Relaxed point defects in Sr8V6O19 (C2/m)

Each is one defect in a periodic cell, named by the atoms that it adds and removes. Nearby atoms may have rearranged, and its site needn't be the most stable one. Unless it was free, the lattice is the bulk crystal's, which may come from another functional.

One O vacancy (O75Sr32V24, net moment 30 μB), relaxed in r2SCAN:
131
Lattice="10.882 0 -0.0031 16.2819 0 10.875 24.4229 -14.0041 16.3125" pbc="T T T"
O 8.18 0 0.034
V 12.245 0 1.346
V 6.869 0 1.456
O 5.431 0 2.718
O 10.872 0 2.717
O 13.631 0 2.655
O 8.113 0 2.779
Sr 12.247 -1.988 4.045
V 14.874 0 3.977
Sr 6.8 -1.998 4.076
V 9.499 0 4.088
O 9.604 -1.848 4.211
O 15.066 -1.819 4.188
O 16.301 -3.891 5.428
O 19.01 -3.853 5.444
O 13.587 -3.83 5.433
O 13.563 0 5.4
O 10.859 -3.929 5.45
O 19.052 0 5.578
O 12.087 -1.838 6.693
O 12.268 -5.849 6.839
Sr 14.918 -5.678 6.809
Sr 20.37 -5.695 6.807
V 12.203 -3.897 6.784
V 17.647 -3.935 6.785
Sr 14.916 -1.983 6.81
Sr 20.363 -2.041 6.818
O 17.632 -1.833 6.772
V 12.247 0 6.816
V 17.646 0 6.789
O 16.299 -3.86 8.134
O 16.379 0 8.142
O 21.727 -3.86 8.174
O 19.013 -3.834 8.154
O 13.572 -3.743 8.156
O 13.572 0 8.156
O 21.646 0 8.167
O 20.351 -5.873 9.51
O 14.876 -5.849 9.473
Sr 17.656 -5.695 9.502
Sr 23.107 -5.678 9.5
V 14.94 -3.897 9.528
V 20.378 -3.935 9.524
Sr 17.662 -2.041 9.49
Sr 23.109 -1.983 9.499
O 20.394 -1.833 9.537
V 14.896 0 9.496
V 20.379 0 9.52
O 15.057 -1.838 9.619
O 18.974 0 10.731
O 16.284 -3.929 10.862
O 19.016 -3.853 10.865
O 21.724 -3.891 10.881
O 24.439 -3.83 10.876
O 22.959 -1.819 12.121
O 28.422 -1.848 12.097
V 20.344 -10.107 12.222
V 25.788 -10.069 12.222
Sr 23.059 -8.326 12.246
Sr 28.511 -8.309 12.244
O 25.815 -8.131 12.236
Sr 20.34 -5.681 12.248
Sr 25.787 -5.663 12.25
V 23.057 -3.905 12.216
V 28.509 -3.888 12.211
Sr 20.343 -1.998 12.236
O 20.409 -8.155 12.276
O 23.114 -5.836 12.262
O 28.563 -5.847 12.268
Sr 25.779 -1.988 12.263
O 21.713 -10.262 13.593
O 27.154 -10.17 13.592
O 24.44 -10.144 13.572
O 29.868 -10.144 13.612
O 21.713 -3.84 13.593
O 27.154 -3.828 13.592
O 24.423 -3.746 13.592
O 29.884 -3.746 13.592
Sr 25.803 -11.963 14.928
Sr 31.25 -12.021 14.937
Sr 25.797 -8.309 14.94
Sr 31.248 -8.326 14.937
O 23.017 -8.155 14.91
O 28.492 -8.131 14.948
O 25.744 -5.847 14.916
O 31.194 -5.836 14.922
Sr 23.085 -5.681 14.939
Sr 28.52 -5.663 14.934
O 28.535 -12.171 14.974
V 23.081 -10.107 14.965
V 28.519 -10.069 14.962
V 25.799 -3.888 14.972
V 31.251 -3.905 14.967
O 23.198 -12.166 15.056
O 27.157 -10.151 16.302
O 32.58 -10.174 16.313
O 24.425 -10.075 16.299
O 29.865 -10.113 16.318
O 36.563 -12.157 17.535
O 31.1 -12.185 17.559
V 36.65 -10.116 17.649
Sr 28.484 -12.006 17.673
Sr 33.92 -12.016 17.701
V 31.198 -10.099 17.654
Sr 28.481 -8.323 17.686
Sr 33.928 -8.342 17.687
O 31.255 -8.168 17.7
O 36.704 -8.158 17.705
O 33.956 -5.873 17.673
O 32.564 -10.258 19.03
O 38.025 -10.258 19.029
O 29.854 -10.164 19.031
O 35.295 -10.176 19.029
Sr 31.223 -12.006 20.389
Sr 36.669 -12.016 20.358
V 33.94 -10.116 20.41
V 39.392 -10.099 20.405
Sr 31.226 -8.323 20.376
Sr 36.661 -8.342 20.371
O 33.885 -8.158 20.353
O 39.335 -8.168 20.359
O 34.026 -12.157 20.524
O 39.489 -12.185 20.5
O 38.01 -10.174 21.745
O 40.724 -10.113 21.741
O 43.433 -10.151 21.757
O 35.282 -10.075 21.763
O 36.51 -12.166 23.005
O 42.054 -12.171 23.084
Sr 39.339 -12.021 23.122
Sr 44.786 -11.963 23.131
